Relaxed structures from a DFT study of a vacancy of O next to interstitial H in GeO2 (P3121)

They can include metastable forms, forms that only their symmetry keeps from distorting, and reference structures, such as a clean host or a free molecule. Many lattices were held, and may come from another functional. Learned potentials proposed many of the starting structures, and made any amorphous part.

A supercell with the defect (42 Ge, 1 H and 83 O atoms, charge +1), relaxed in r2SCAN:
126
Lattice="-2.4936 4.3191 -11.3491 12.4682 -4.3191 0 -9.9746 -8.6383 0" pbc="T T T"
Ge -3.586 -6.23 -11.344
Ge 3.873 -2.09 -11.264
Ge 1.391 2.35 -11.322
O 0.765 -4.68 -10.851
O -1.75 -0.378 -10.858
O 8.202 -0.392 -10.875
O -9.188 -4.724 -10.819
O -4.24 -4.688 -10.83
O -6.774 -0.472 -10.821
O 3.287 -0.514 -10.784
O 1.118 -7.329 -10.075
O -3.767 -7.3 -9.964
O -1.283 -2.979 -9.952
O -3.781 1.328 -9.951
O 1.236 1.256 -9.957
O 3.662 -3.18 -9.876
O -6.299 -3.023 -9.935
Ge -0.274 -4.322 -9.48
Ge -10.251 -4.247 -9.511
Ge -2.738 0.013 -9.458
Ge 7.211 -0.01 -9.48
Ge 4.75 -4.47 -9.377
Ge -5.251 -4.348 -9.437
Ge 2.278 -0.045 -9.433
O -1.318 -5.638 -8.988
O 6.165 -1.313 -8.956
O -6.278 -5.67 -8.934
O 1.263 -1.374 -8.91
O -3.77 -1.307 -8.95
O -1.261 3.098 -8.891
O -9.26 -3.564 -8.22
O -1.749 -8.273 -8.091
O 0.735 -3.98 -8.072
O -1.71 0.418 -8.092
O -4.269 -3.926 -8.048
O 5.769 -3.942 -8.037
O 3.279 0.34 -8.043
Ge 4.048 -6.385 -7.934
Ge -6.07 -6.738 -7.553
Ge -1.159 -6.707 -7.605
Ge -3.622 -2.374 -7.565
Ge 6.369 -2.364 -7.568
Ge -1.099 1.967 -7.56
Ge 1.329 -2.425 -7.52
O -4.402 -6.947 -7.073
O 0.523 -6.931 -7.121
O -1.969 -2.63 -7.052
O 8.026 -2.584 -7.066
O 0.577 1.755 -7.103
O -7.057 -2.605 -6.984
O 2.934 -2.869 -6.882
O 2.908 -5.603 -6.558
H 2.905 -4.598 -6.603
O 0.556 -10.357 -6.154
O -1.935 -6.031 -6.183
O -4.47 -1.692 -6.186
O 0.5 -1.705 -6.159
O 5.475 -1.711 -6.203
O -6.888 -6.08 -6.146
Ge 1.316 -6.179 -5.772
Ge -8.562 -6.274 -5.685
Ge -3.596 -6.267 -5.667
Ge 6.351 -6.255 -5.657
Ge -1.16 -1.945 -5.652
Ge 8.864 -1.937 -5.665
Ge 3.859 -1.997 -5.619
O -1.738 -9.018 -5.165
O 3.302 -9.022 -5.206
O -4.235 -4.716 -5.174
O 5.715 -4.7 -5.16
O 0.739 -4.641 -5.197
O -1.804 -0.4 -5.163
O 3.181 -0.449 -5.194
O 1.412 -7.203 -4.38
O -8.793 -7.344 -4.314
O -3.775 -7.324 -4.277
O -6.259 -3.006 -4.276
O -1.316 -3.008 -4.263
O 8.648 -3.004 -4.288
O 3.733 -3.024 -4.206
Ge -2.746 -8.648 -3.774
Ge 2.301 -8.616 -3.831
Ge -5.231 -4.334 -3.779
Ge -0.256 -4.303 -3.766
Ge 9.679 -4.317 -3.763
Ge 2.209 -0.02 -3.788
Ge 4.793 -4.329 -3.71
O 1.162 -9.852 -3.338
O -1.244 -5.669 -3.306
O 3.776 -5.677 -3.264
O -6.286 -5.631 -3.256
O 1.19 -1.339 -3.264
O 6.193 -1.328 -3.268
O 8.646 -5.616 -3.209
O -6.751 -8.261 -2.411
O -1.743 -8.261 -2.385
O 3.243 -8.265 -2.395
O -4.21 -3.964 -2.4
O 0.767 -3.944 -2.391
O 10.715 -3.872 -2.421
O 5.797 -3.95 -2.334
Ge 1.337 -10.936 -1.961
Ge -6.116 -6.717 -1.889
Ge -1.11 -6.707 -1.893
Ge 3.89 -6.73 -1.861
Ge -3.616 -2.409 -1.862
Ge 1.383 -2.388 -1.867
Ge 6.39 -2.37 -1.865
O 3.019 -11.159 -1.514
O -4.46 -6.989 -1.389
O 0.55 -6.937 -1.394
O -1.939 -2.616 -1.402
O 3.043 -2.624 -1.368
O 8.058 -2.583 -1.391
O 5.527 -7.037 -1.324
O -4.428 -10.363 -0.468
O 0.557 -10.289 -0.524
O -6.943 -6.083 -0.461
O -1.962 -6.032 -0.51
O 3.042 -6.023 -0.496
O 0.55 -1.711 -0.476
O 8.026 -6.17 -0.416
Ge 3.816 -10.554 -0.084
Ge -3.61 -6.319 -0.012
Ge 1.378 -6.249 -0.006
Ge -1.12 -1.943 -0.002
